Relaxed point defects in Si30C28BN (P3)

Each is one defect in a periodic cell, named by the atoms that it adds and removes. Nearby atoms may have rearranged, and its site needn't be the most stable one. Unless it was free, the lattice is the bulk crystal's, which may come from another functional.

B in place of one N atom (B4C84N2Si90, charge +2), loosely relaxed in r2SCAN:
180
Lattice="8.0059 4.6222 0 0 9.2444 0 0 0 25.2156" pbc="T T T"
B 3.144 9.793 1.654
B 2.72 7.888 1.799
C 5.25 9.242 1.824
B 5.279 3.113 1.872
C 2.67 4.735 1.884
C 7.968 4.657 1.895
N 5.329 6.187 1.91
B 7.963 7.733 1.856
N 7.99 10.854 1.899
Si 1.753 6.287 2.549
Si 4.429 4.683 2.572
Si 7.086 6.175 2.572
Si 4.495 7.697 2.579
Si 7.094 9.332 2.551
Si 7.089 12.365 2.578
Si 1.65 3.395 2.661
Si 1.602 9.198 2.747
Si 4.504 10.825 2.705
C 1.76 6.211 4.429
C 7.096 9.314 4.432
C 1.794 3.133 4.469
C 4.438 4.686 4.457
C 7.088 6.18 4.458
C 4.467 7.732 4.456
C 1.737 9.283 4.546
C 4.446 10.805 4.528
C 7.123 12.356 4.459
Si 2.659 1.577 5.126
Si 5.332 3.127 5.105
Si 2.677 4.683 5.107
Si 7.964 4.651 5.146
Si 5.33 6.193 5.125
Si 2.671 7.728 5.104
Si 7.977 7.734 5.074
Si 5.338 9.268 5.123
Si 7.996 10.827 5.108
C 7.997 7.73 6.949
C 2.657 1.57 6.98
C 5.333 3.114 6.97
C 7.986 4.646 6.994
C 2.662 4.655 6.969
C 5.331 6.187 6.983
C 2.667 7.724 6.968
C 5.337 9.262 6.979
C 8.001 10.809 6.968
Si 0.876 1.563 7.609
Si 3.552 3.106 7.608
Si 0.881 4.642 7.6
Si 6.213 4.643 7.627
Si 3.553 6.185 7.616
Si 0.883 7.723 7.609
Si 6.221 7.721 7.612
Si 3.553 9.264 7.608
Si 6.219 10.807 7.606
C 0.882 1.553 9.475
C 3.553 3.094 9.474
C 0.884 4.631 9.469
C 6.219 4.632 9.487
C 3.553 6.172 9.479
C 0.886 7.712 9.475
C 6.226 7.712 9.477
C 3.553 9.254 9.474
C 6.223 10.796 9.473
Si 1.773 3.087 10.112
Si 4.441 4.628 10.119
Si 1.773 6.167 10.113
Si 7.111 6.168 10.119
Si 4.444 7.709 10.113
Si 7.112 9.25 10.111
Si 1.773 9.25 10.111
Si 4.443 10.792 10.11
Si 7.111 12.331 10.115
C 1.776 3.076 11.99
C 4.444 4.616 11.995
C 1.776 6.156 11.991
C 7.115 6.157 11.995
C 4.446 7.697 11.991
C 1.776 9.238 11.99
C 7.114 9.239 11.99
C 4.445 10.779 11.989
C 7.115 12.319 11.992
Si 0.89 1.537 12.616
Si 3.557 3.078 12.615
Si 0.889 4.619 12.614
Si 6.226 4.618 12.616
Si 3.557 6.159 12.616
Si 0.889 7.7 12.615
Si 6.227 7.701 12.615
Si 3.558 9.241 12.614
Si 6.227 10.782 12.614
C 0.895 1.532 14.493
C 3.563 3.072 14.492
C 0.894 4.614 14.491
C 6.231 4.613 14.494
C 3.563 6.155 14.494
C 0.894 7.696 14.493
C 6.232 7.695 14.493
C 3.563 9.236 14.492
C 6.231 10.777 14.492
Si 0.008 3.075 15.117
Si 2.674 4.615 15.117
Si 0.006 6.156 15.117
Si 5.344 6.156 15.119
Si 2.675 7.697 15.118
Si 0.006 9.238 15.119
Si 5.344 9.238 15.118
Si 2.676 10.779 15.118
Si 5.344 12.319 15.119
C 0.014 3.072 17.006
C 2.678 4.61 17.005
C 0.013 6.152 17.007
C 5.349 6.153 17.009
C 2.68 7.692 17.009
C 0.011 9.234 17.01
C 5.35 9.233 17.008
C 2.681 10.774 17.008
C 5.349 12.315 17.01
Si 0.901 1.526 17.619
Si 3.568 3.067 17.618
Si 0.901 4.607 17.621
Si 6.237 4.607 17.622
Si 3.568 6.143 17.616
Si 0.899 7.687 17.619
Si 6.242 7.688 17.616
Si 3.57 9.229 17.618
Si 6.24 10.769 17.618
C 0.905 1.517 19.509
C 3.568 3.057 19.509
C 0.903 4.599 19.517
C 6.24 4.599 19.515
C 3.57 6.13 19.504
C 0.9 7.676 19.51
C 6.247 7.676 19.504
C 3.574 9.217 19.51
C 6.245 10.76 19.509
Si 1.79 3.053 20.129
Si 4.46 4.588 20.126
Si 1.794 6.136 20.126
Si 7.133 6.133 20.126
Si 4.468 7.659 20.102
Si 1.787 9.212 20.113
Si 7.129 9.213 20.126
Si 4.466 10.762 20.113
Si 7.126 12.298 20.126
C 1.786 3.046 22.036
C 4.463 4.569 22.035
C 1.797 6.131 22.037
C 7.14 6.12 22.032
C 4.477 7.633 21.983
C 1.792 9.197 22.009
C 7.129 9.202 22.036
C 4.47 10.751 22.01
C 7.124 12.291 22.035
Si 3.596 9.184 22.532
Si 0.916 1.495 22.633
Si 3.563 3.034 22.637
Si 0.905 4.598 22.639
Si 6.243 4.595 22.643
Si 3.587 6.114 22.621
Si 0.893 7.672 22.627
Si 6.24 7.655 22.621
Si 6.244 10.748 22.629
C 3.632 9.138 24.362
C 0.927 1.487 24.542
C 3.549 3.023 24.55
C 3.591 6.101 24.547
C 0.882 7.678 24.549
C 6.244 7.652 24.541
C 0.907 4.616 24.555
C 6.243 4.602 24.565
C 6.247 10.748 24.55
Si 2.695 7.673 25.046
Si 0.035 3.052 25.131
Si 0.007 6.149 25.136
Si 5.355 6.135 25.143
Si 5.351 9.201 25.09
Si 2.749 10.631 25.059
Si 5.333 12.295 25.148
Si 2.68 4.583 25.167
Si 0.017 9.232 25.176

B in place of one N atom (B4C84N2Si90, charge +4), loosely relaxed in r2SCAN:
180
Lattice="8.0059 4.6222 0 0 9.2444 0 0 0 25.2156" pbc="T T T"
B 3.589 9.089 1.253
B 5.314 3.097 1.846
C 5.218 9.21 1.842
C 8.001 4.629 1.866
C 2.683 4.664 1.878
N 5.341 6.157 1.896
B 2.726 7.738 1.853
B 7.973 7.712 1.859
N 8.001 10.809 1.888
Si 1.701 3.273 2.638
Si 4.434 4.642 2.576
Si 7.117 6.148 2.572
Si 1.759 6.171 2.572
Si 4.53 7.611 2.644
Si 1.691 9.237 2.625
Si 7.121 9.274 2.568
Si 4.525 10.819 2.647
Si 7.124 12.335 2.575
C 4.444 4.665 4.443
C 1.762 6.183 4.428
C 7.099 6.16 4.44
C 7.094 9.296 4.425
C 7.139 12.337 4.438
C 1.797 3.11 4.464
C 4.481 7.7 4.469
C 1.785 9.284 4.457
C 4.431 10.778 4.469
Si 2.664 1.567 5.125
Si 5.342 3.109 5.086
Si 7.993 4.635 5.11
Si 2.681 4.656 5.112
Si 5.348 6.157 5.136
Si 2.674 7.712 5.092
Si 7.986 7.714 5.079
Si 5.341 9.25 5.123
Si 8 10.809 5.113
C 5.337 3.091 6.946
C 2.669 7.715 6.948
C 8.002 7.719 6.942
C 0.002 0.01 6.96
C 2.665 1.555 6.966
C 2.666 4.639 6.962
C 5.34 6.17 6.977
C 5.338 9.253 6.967
C 8.005 10.794 6.961
Si 0.884 1.551 7.606
Si 3.558 3.092 7.607
Si 0.886 4.63 7.606
Si 6.227 4.625 7.612
Si 3.557 6.171 7.612
Si 0.889 7.71 7.606
Si 6.227 7.709 7.613
Si 3.555 9.252 7.608
Si 6.225 10.793 7.608
C 0.885 1.545 9.468
C 3.557 3.086 9.469
C 0.887 4.624 9.469
C 6.226 4.622 9.472
C 3.556 6.167 9.471
C 0.889 7.706 9.468
C 6.227 7.706 9.472
C 3.555 9.246 9.469
C 6.224 10.789 9.469
Si 1.776 3.081 10.111
Si 4.445 4.622 10.114
Si 1.776 6.162 10.112
Si 7.113 6.162 10.115
Si 4.445 7.704 10.114
Si 1.776 9.244 10.111
Si 7.113 9.244 10.113
Si 4.444 10.785 10.112
Si 7.115 12.324 10.113
C 1.776 3.077 11.992
C 4.445 4.618 11.993
C 1.775 6.157 11.991
C 7.113 6.157 11.993
C 4.445 7.699 11.993
C 1.775 9.24 11.991
C 7.114 9.24 11.992
C 4.444 10.78 11.992
C 7.114 12.32 11.992
Si 0.888 1.54 12.614
Si 3.556 3.08 12.614
Si 0.887 4.621 12.616
Si 6.225 4.62 12.615
Si 3.555 6.162 12.615
Si 0.888 7.702 12.615
Si 6.226 7.703 12.615
Si 3.556 9.243 12.614
Si 6.225 10.784 12.615
C 0.889 1.541 14.5
C 3.558 3.081 14.5
C 0.89 4.622 14.503
C 6.226 4.622 14.501
C 3.558 6.164 14.501
C 0.89 7.704 14.5
C 6.226 7.704 14.501
C 3.558 9.245 14.5
C 6.226 10.785 14.501
Si 0.001 0.004 15.116
Si 2.67 1.544 15.116
Si 0 3.085 15.118
Si 5.338 3.085 15.117
Si 2.67 4.626 15.117
Si 0 6.167 15.116
Si 5.338 6.166 15.118
Si 2.669 7.707 15.117
Si 5.338 9.248 15.117
C 0.003 0.005 17.021
C 2.671 1.546 17.021
C 0.003 3.088 17.023
C 5.34 3.087 17.021
C 2.671 4.628 17.023
C 0.003 6.168 17.021
C 5.34 6.168 17.022
C 2.671 7.709 17.022
C 5.34 9.25 17.022
Si 0.891 1.542 17.614
Si 3.56 3.083 17.614
Si 0.891 4.625 17.618
Si 6.229 4.623 17.615
Si 3.56 6.164 17.615
Si 0.89 7.705 17.615
Si 6.228 7.705 17.615
Si 3.56 9.246 17.612
Si 6.229 10.787 17.616
C 0.891 1.538 19.529
C 3.558 3.079 19.53
C 0.891 4.623 19.528
C 6.228 4.621 19.528
C 3.56 6.159 19.53
C 0.889 7.701 19.53
C 6.228 7.701 19.529
C 3.56 9.242 19.533
C 6.229 10.781 19.531
Si 1.776 3.08 20.119
Si 4.451 4.615 20.12
Si 1.78 6.158 20.125
Si 7.117 6.157 20.119
Si 4.449 7.694 20.109
Si 1.775 9.236 20.108
Si 7.119 9.236 20.124
Si 4.452 10.783 20.11
Si 7.114 12.322 20.123
C 1.772 3.076 22.043
C 4.453 4.609 22.045
C 1.783 6.157 22.049
C 7.115 6.153 22.043
C 7.119 9.228 22.047
C 7.109 12.319 22.047
C 4.449 7.686 22.06
C 1.775 9.229 22.061
C 4.452 10.776 22.065
Si 3.561 9.234 22.506
Si 0.885 1.539 22.605
Si 3.548 3.086 22.605
Si 0.892 4.627 22.638
Si 6.23 4.623 22.641
Si 3.561 6.139 22.631
Si 0.873 7.685 22.629
Si 6.234 7.692 22.629
Si 6.248 10.772 22.628
C 0.881 1.527 24.547
C 3.554 3.095 24.543
C 0.897 4.638 24.558
C 6.232 4.635 24.559
C 3.581 6.135 24.56
C 0.861 7.697 24.557
C 6.221 7.682 24.552
C 6.253 10.779 24.55
C 3.571 9.248 24.758
Si 2.642 1.593 24.947
Si 2.618 7.615 25.093
Si 5.444 9.243 25.12
Si 5.347 12.329 25.144
Si 0.008 3.096 25.154
Si 2.661 4.623 25.188
Si 7.997 4.622 25.182
Si 0.006 6.158 25.163
Si 5.348 6.153 25.167

B in place of one N atom (B4C84N2Si90, charge +1, atomic moments summing to 0.6 μB), loosely relaxed in r2SCAN:
180
Lattice="8.0059 4.6222 0 0 9.2444 0 0 0 25.2156" pbc="T T T"
B 2.741 1.604 1.801
B 5.293 3.101 1.843
C 7.968 4.606 1.877
C 2.674 4.673 1.875
N 0 6.167 1.901
N 5.341 6.162 1.899
B 2.708 7.713 1.851
B 8.003 7.685 1.867
C 5.391 9.22 1.891
Si 1.76 3.156 2.615
Si 4.422 4.666 2.56
Si 7.104 6.142 2.557
Si 1.751 6.162 2.565
Si 4.502 7.707 2.56
Si 1.712 9.184 2.634
Si 7.129 9.228 2.556
Si 4.536 10.682 2.643
Si 7.129 12.285 2.573
C 4.444 4.652 4.448
C 7.102 6.145 4.448
C 1.764 6.158 4.442
C 7.125 9.265 4.446
C 7.141 12.311 4.445
C 1.799 3.098 4.486
C 4.486 7.696 4.451
C 1.764 9.252 4.484
C 4.47 10.759 4.492
Si 2.676 1.546 5.1
Si 0.003 3.077 5.069
Si 5.341 3.087 5.071
Si 2.675 4.63 5.1
Si 7.997 4.621 5.102
Si 0.004 6.155 5.105
Si 5.344 6.16 5.106
Si 2.684 7.698 5.071
Si 5.359 9.23 5.111
C 0.002 3.076 6.953
C 2.674 4.625 6.97
C 0.005 6.158 6.97
C 5.343 6.158 6.976
C 2.677 7.696 6.952
C 5.351 9.233 6.977
C 2.674 10.78 6.971
C 5.344 12.325 6.952
C 8.005 13.859 6.97
Si 0.89 1.534 7.592
Si 3.564 3.077 7.592
Si 0.893 4.611 7.594
Si 6.228 4.614 7.6
Si 3.564 6.157 7.598
Si 0.896 7.696 7.593
Si 6.235 7.692 7.601
Si 3.565 9.234 7.592
Si 6.23 10.779 7.595
C 0.892 1.53 9.469
C 3.562 3.071 9.469
C 0.892 4.61 9.471
C 6.229 4.611 9.474
C 3.561 6.155 9.473
C 0.895 7.694 9.47
C 6.232 7.692 9.475
C 3.562 9.232 9.469
C 6.229 10.776 9.471
Si 1.781 3.067 10.103
Si 4.449 4.61 10.103
Si 1.782 6.149 10.103
Si 7.119 6.149 10.105
Si 4.451 7.691 10.105
Si 1.783 9.232 10.103
Si 7.118 9.231 10.104
Si 4.449 10.771 10.102
Si 7.12 12.312 10.103
C 1.781 3.066 11.988
C 4.449 4.607 11.988
C 1.78 6.147 11.988
C 7.118 6.146 11.99
C 4.449 7.688 11.99
C 1.78 9.229 11.988
C 7.118 9.229 11.989
C 4.449 10.769 11.988
C 7.119 12.31 11.988
Si 0.892 1.529 12.611
Si 3.561 3.07 12.61
Si 0.892 4.61 12.611
Si 6.229 4.61 12.611
Si 3.561 6.151 12.61
Si 0.892 7.692 12.61
Si 6.23 7.692 12.61
Si 3.561 9.233 12.61
Si 6.23 10.774 12.61
C 0.894 1.533 14.492
C 3.562 3.073 14.491
C 0.894 4.614 14.492
C 6.231 4.614 14.492
C 3.562 6.155 14.491
C 0.894 7.695 14.491
C 6.231 7.696 14.492
C 3.562 9.237 14.492
C 6.231 10.777 14.492
Si 0.005 3.077 15.119
Si 2.674 4.617 15.118
Si 0.005 6.158 15.119
Si 5.342 6.158 15.118
Si 2.674 7.699 15.118
Si 0.006 9.24 15.118
Si 5.342 9.24 15.119
Si 2.674 10.781 15.119
Si 5.342 12.321 15.118
C 0.007 3.081 17.01
C 2.674 4.622 17.009
C 0.007 6.163 17.009
C 5.344 6.163 17.009
C 2.675 7.704 17.009
C 0.007 9.244 17.008
C 5.344 9.244 17.009
C 2.675 10.785 17.009
C 5.344 12.325 17.009
Si 0.896 1.536 17.626
Si 3.563 3.078 17.625
Si 0.895 4.619 17.627
Si 6.233 4.618 17.624
Si 3.563 6.159 17.624
Si 0.895 7.699 17.626
Si 6.233 7.701 17.625
Si 3.564 9.241 17.626
Si 6.233 10.78 17.626
C 0.894 1.533 19.513
C 3.561 3.076 19.512
C 0.893 4.619 19.516
C 6.233 4.616 19.51
C 3.562 6.156 19.509
C 0.892 7.695 19.515
C 6.231 7.698 19.51
C 3.563 9.24 19.514
C 6.234 10.778 19.515
Si 1.778 3.074 20.132
Si 4.453 4.615 20.127
Si 1.785 6.155 20.139
Si 7.118 6.155 20.131
Si 4.451 7.692 20.13
Si 1.782 9.231 20.134
Si 7.119 9.232 20.139
Si 4.455 10.778 20.133
Si 7.117 12.318 20.138
C 1.772 3.071 22.027
C 4.454 4.613 22.018
C 1.786 6.153 22.041
C 7.116 6.153 22.023
C 4.45 7.687 22.022
C 1.782 9.224 22.03
C 7.118 9.225 22.041
C 4.456 10.778 22.028
C 7.113 12.315 22.041
Si 0.888 1.525 22.63
Si 3.556 3.083 22.618
Si 6.229 4.625 22.642
Si 3.573 6.149 22.643
Si 0.885 7.693 22.649
Si 3.572 9.235 22.627
Si 6.234 10.769 22.65
Si 0.894 4.619 22.652
Si 6.221 7.688 22.65
C 0.883 1.52 24.503
C 3.55 3.1 24.488
C 3.585 9.235 24.5
C 0.896 4.631 24.557
C 6.233 4.633 24.551
C 3.578 6.147 24.552
C 0.876 7.692 24.555
C 6.214 7.691 24.557
C 6.243 10.765 24.557
Si 5.327 3.077 25.119
Si 2.678 7.711 25.129
Si 2.678 10.784 25.076
Si 0.011 3.068 25.152
Si 2.674 4.619 25.172
Si 0.005 6.158 25.156
Si 5.343 6.16 25.16
Si 0.007 9.247 25.167
Si 5.338 9.239 25.185

B in place of one N atom (B4C84N2Si90, charge +3, atomic moments summing to 0.5 μB), loosely relaxed in r2SCAN:
180
Lattice="8.0059 4.6222 0 0 9.2444 0 0 0 25.2156" pbc="T T T"
B 3.536 9.231 1.133
B 2.714 7.82 1.837
C 5.19 9.237 1.819
B 5.306 3.111 1.853
C 7.984 4.643 1.877
C 2.67 4.678 1.885
N 5.33 6.175 1.894
B 7.974 7.724 1.869
N 7.997 10.825 1.884
Si 1.762 6.199 2.546
Si 4.422 4.661 2.569
Si 7.098 6.167 2.567
Si 4.501 7.652 2.616
Si 1.671 9.293 2.649
Si 7.111 9.293 2.551
Si 4.462 10.841 2.627
Si 7.114 12.348 2.576
Si 1.736 3.207 2.651
C 4.43 4.681 4.443
C 1.754 6.208 4.416
C 7.085 6.177 4.443
C 7.079 9.315 4.419
C 7.124 12.353 4.443
C 1.778 3.135 4.498
C 4.467 7.717 4.459
C 1.759 9.302 4.485
C 4.411 10.794 4.468
Si 2.645 1.587 5.136
Si 5.324 3.121 5.076
Si 2.662 4.674 5.108
Si 7.975 4.652 5.114
Si 5.332 6.177 5.127
Si 2.661 7.732 5.085
Si 7.975 7.735 5.076
Si 5.324 9.268 5.11
Si 7.99 10.825 5.101
C 5.323 3.104 6.946
C 2.659 7.728 6.95
C 7.985 7.732 6.948
C 2.654 1.568 6.981
C 7.991 4.645 6.969
C 2.656 4.657 6.966
C 5.326 6.184 6.977
C 5.325 9.266 6.964
C 7.995 10.807 6.958
Si 0.87 1.564 7.606
Si 3.546 3.107 7.605
Si 0.875 4.641 7.601
Si 6.212 4.638 7.609
Si 3.546 6.186 7.611
Si 0.879 7.722 7.602
Si 6.214 7.722 7.609
Si 3.545 9.264 7.607
Si 6.213 10.805 7.6
C 0.875 1.554 9.472
C 3.549 3.096 9.472
C 0.878 4.633 9.469
C 6.216 4.631 9.475
C 3.547 6.176 9.475
C 0.88 7.714 9.469
C 6.216 7.715 9.474
C 3.548 9.254 9.472
C 6.216 10.797 9.468
Si 1.768 3.09 10.11
Si 4.437 4.63 10.113
Si 1.768 6.17 10.111
Si 7.104 6.17 10.113
Si 4.437 7.712 10.114
Si 1.768 9.252 10.109
Si 7.106 9.252 10.11
Si 4.437 10.793 10.109
Si 7.106 12.332 10.11
C 1.772 3.08 11.992
C 4.44 4.621 11.994
C 1.771 6.161 11.993
C 7.109 6.16 11.994
C 4.441 7.702 11.995
C 1.771 9.243 11.991
C 7.109 9.243 11.993
C 4.44 10.783 11.991
C 7.11 12.323 11.992
Si 0.884 1.542 12.614
Si 3.553 3.083 12.614
Si 0.884 4.623 12.615
Si 6.222 4.623 12.615
Si 3.553 6.164 12.615
Si 0.884 7.705 12.614
Si 6.222 7.705 12.615
Si 3.553 9.246 12.615
Si 6.222 10.786 12.614
C 0.891 1.539 14.5
C 3.559 3.079 14.5
C 0.89 4.62 14.5
C 6.228 4.62 14.5
C 3.559 6.161 14.5
C 0.89 7.702 14.499
C 6.228 7.702 14.5
C 3.559 9.243 14.5
C 6.227 10.783 14.5
Si 0.003 3.082 15.12
Si 2.671 4.622 15.119
Si 0.003 6.163 15.119
Si 5.34 6.163 15.119
Si 2.671 7.704 15.12
Si 0.003 9.245 15.119
Si 5.34 9.245 15.119
Si 2.671 10.786 15.12
Si 5.34 12.326 15.12
C 0.01 3.079 17.021
C 2.677 4.62 17.02
C 0.009 6.161 17.02
C 5.346 6.161 17.019
C 2.678 7.702 17.021
C 0.009 9.243 17.02
C 5.346 9.242 17.02
C 2.678 10.783 17.02
C 5.346 12.324 17.021
Si 0.899 1.533 17.621
Si 3.566 3.074 17.622
Si 0.898 4.616 17.623
Si 6.235 4.616 17.621
Si 3.567 6.155 17.62
Si 0.897 7.697 17.622
Si 6.236 7.697 17.621
Si 3.567 9.238 17.621
Si 6.236 10.778 17.622
C 0.904 1.525 19.528
C 3.569 3.065 19.529
C 0.902 4.61 19.527
C 6.239 4.609 19.526
C 3.57 6.146 19.526
C 0.9 7.689 19.528
C 6.24 7.688 19.526
C 3.572 9.229 19.53
C 6.24 10.77 19.529
Si 1.787 3.066 20.129
Si 4.461 4.601 20.128
Si 1.792 6.146 20.131
Si 7.131 6.144 20.127
Si 4.461 7.68 20.121
Si 1.79 9.223 20.124
Si 7.13 9.223 20.13
Si 4.462 10.768 20.125
Si 7.125 12.31 20.129
C 1.787 3.058 22.047
C 4.465 4.588 22.046
C 7.137 6.134 22.044
C 4.466 7.664 22.047
C 7.131 9.212 22.048
C 7.123 12.304 22.046
C 1.796 6.141 22.05
C 1.797 9.21 22.056
C 4.464 10.756 22.058
Si 0.911 1.515 22.628
Si 3.562 3.06 22.625
Si 0.906 4.608 22.647
Si 6.244 4.608 22.646
Si 3.579 6.122 22.634
Si 0.889 7.674 22.632
Si 6.248 7.67 22.63
Si 3.583 9.21 22.577
Si 6.255 10.758 22.63
C 3.565 3.057 24.549
C 0.921 1.5 24.558
C 0.909 4.619 24.561
C 6.247 4.617 24.559
C 3.594 6.105 24.563
C 0.873 7.682 24.557
C 6.249 7.653 24.551
C 3.615 9.173 24.579
C 6.263 10.763 24.551
Si 2.698 10.764 25.03
Si 2.641 7.598 25.08
Si 5.458 9.212 25.102
Si 5.352 12.316 25.15
Si 0.036 3.066 25.166
Si 2.673 4.592 25.198
Si 0.016 6.145 25.165
Si 5.36 6.136 25.173
Si 0.007 9.235 25.191

N in place of one Si atom (B3C84N4Si89, charge +1), loosely relaxed in r2SCAN:
180
Lattice="8.0059 4.6222 0 0 9.2444 0 0 0 25.2156" pbc="T T T"
Si 2.663 1.582 0.011
Si 2.665 4.588 0.021
Si 7.973 4.645 0.021
Si 5.375 6.148 0.01
Si 5.368 9.265 0.022
Si 7.972 10.762 0.011
B 8.001 7.706 1.585
N 2.673 1.551 1.89
B 5.334 3.086 1.882
C 2.679 4.63 1.891
N 5.329 6.169 1.89
B 2.665 7.707 1.886
C 0.008 9.243 1.891
C 5.338 9.25 1.893
N 8 10.802 1.89
Si 1.784 3.101 2.483
Si 4.439 4.639 2.546
Si 1.779 6.151 2.543
Si 7.116 6.156 2.481
Si 4.458 7.724 2.545
Si 1.772 9.262 2.543
Si 7.113 9.258 2.483
Si 4.45 10.775 2.546
Si 7.127 12.347 2.547
C 1.784 3.082 4.382
C 4.444 4.661 4.428
C 1.761 6.159 4.424
C 7.108 6.178 4.381
C 4.475 7.706 4.425
C 1.776 9.283 4.424
C 7.126 9.264 4.381
C 4.43 10.781 4.427
C 7.145 12.327 4.428
Si 0.003 0.014 5.047
Si 0.001 3.09 5.018
Si 5.338 3.09 5.031
Si 2.664 4.629 5.046
Si 2.669 7.712 5.026
Si 5.342 9.249 5.048
Si 2.665 1.55 5.064
Si 0.003 6.165 5.064
Si 5.342 6.176 5.063
C 2.666 1.551 6.94
C 0 3.087 6.911
C 5.338 3.087 6.925
C 2.666 4.622 6.93
C 8.003 4.632 6.931
C 5.343 6.168 6.939
C 2.669 7.709 6.919
C 5.343 9.249 6.931
C 8.003 10.785 6.94
Si 0.885 1.546 7.563
Si 3.559 3.084 7.565
Si 0.887 4.619 7.564
Si 6.226 4.622 7.566
Si 3.556 6.164 7.559
Si 0.889 7.706 7.559
Si 6.23 7.706 7.563
Si 3.558 9.245 7.56
Si 6.224 10.788 7.566
C 0.885 1.54 9.45
C 3.555 6.161 9.448
C 0.887 7.702 9.448
C 6.226 7.702 9.45
C 3.556 9.243 9.448
C 3.557 3.08 9.452
C 0.886 4.619 9.45
C 6.224 4.619 9.453
C 6.223 10.784 9.453
Si 1.776 3.076 10.085
Si 4.444 4.617 10.086
Si 1.775 6.158 10.083
Si 7.113 6.158 10.085
Si 4.445 7.699 10.083
Si 1.775 9.24 10.083
Si 7.113 9.239 10.085
Si 4.444 10.781 10.086
Si 7.113 12.321 10.086
C 1.774 3.073 11.981
C 4.443 4.615 11.982
C 1.774 6.155 11.979
C 7.111 6.155 11.981
C 4.443 7.696 11.979
C 1.774 9.236 11.98
C 7.112 9.237 11.981
C 4.443 10.777 11.982
C 7.112 12.318 11.983
Si 0.886 1.537 12.605
Si 3.554 3.078 12.606
Si 0.886 4.618 12.605
Si 6.223 4.619 12.607
Si 3.554 6.159 12.605
Si 0.886 7.7 12.606
Si 6.223 7.7 12.605
Si 3.554 9.24 12.606
Si 6.223 10.781 12.606
C 0.887 1.539 14.499
C 3.555 3.08 14.5
C 0.887 4.621 14.499
C 6.224 4.621 14.5
C 3.555 6.162 14.498
C 0.888 7.703 14.499
C 6.224 7.703 14.499
C 3.555 9.242 14.499
C 6.224 10.784 14.5
Si -0.001 0.001 15.128
Si 2.668 1.542 15.127
Si 5.336 3.083 15.127
Si 2.668 4.626 15.128
Si 5.335 6.165 15.128
Si 2.667 7.706 15.13
Si 8.004 7.706 15.126
Si 5.334 9.246 15.128
Si 8.005 10.788 15.128
C 0 0.004 17.032
C 2.67 1.545 17.03
C 0 3.087 17.029
C 5.337 3.087 17.028
C 2.669 4.629 17.031
C 0.001 6.17 17.031
C 5.335 6.169 17.031
C 2.668 7.71 17.034
C 5.335 9.251 17.031
Si 0.889 1.541 17.644
Si 3.557 3.083 17.645
Si 0.889 4.626 17.645
Si 6.225 4.624 17.645
Si 6.224 7.706 17.644
Si 6.225 10.788 17.645
Si 3.556 6.167 17.654
Si 0.89 7.705 17.654
Si 3.555 9.245 17.654
C 0.888 1.54 19.542
C 3.556 3.081 19.542
C 0.887 4.623 19.542
C 6.224 4.623 19.542
C 6.224 7.703 19.541
C 6.225 10.785 19.541
C 3.556 6.165 19.561
C 0.889 7.702 19.561
C 3.554 9.243 19.561
Si 1.774 3.079 20.158
Si 4.445 4.615 20.168
Si 1.773 6.152 20.183
Si 7.115 6.161 20.159
Si 4.452 7.701 20.183
Si 1.77 9.247 20.183
Si 7.113 9.239 20.158
Si 4.447 10.784 20.168
Si 7.109 12.323 20.168
C 1.773 3.075 22.059
C 4.444 4.609 22.069
C 1.77 6.142 22.112
C 7.114 6.156 22.06
C 4.458 7.699 22.112
C 1.764 9.249 22.112
C 7.111 9.235 22.059
C 4.446 10.782 22.069
C 7.107 12.32 22.069
Si 0.869 1.571 22.694
Si 3.549 3.075 22.68
Si 0.865 4.587 22.694
Si 6.224 4.624 22.68
Si 3.567 6.147 22.699
Si 0.87 7.695 22.698
Si 6.262 7.697 22.693
Si 3.558 9.256 22.697
Si 6.228 10.779 22.679
C 0.799 1.702 24.643
C 3.545 3.076 24.573
C 0.79 4.464 24.643
C 6.226 4.631 24.571
C 3.573 6.153 24.584
C 0.869 7.689 24.584
C 6.406 7.696 24.643
C 3.554 9.262 24.584
C 6.233 10.778 24.572
Si 5.335 3.083 25.19
Si 2.665 7.704 25.198
N 8.003 7.703 25.157
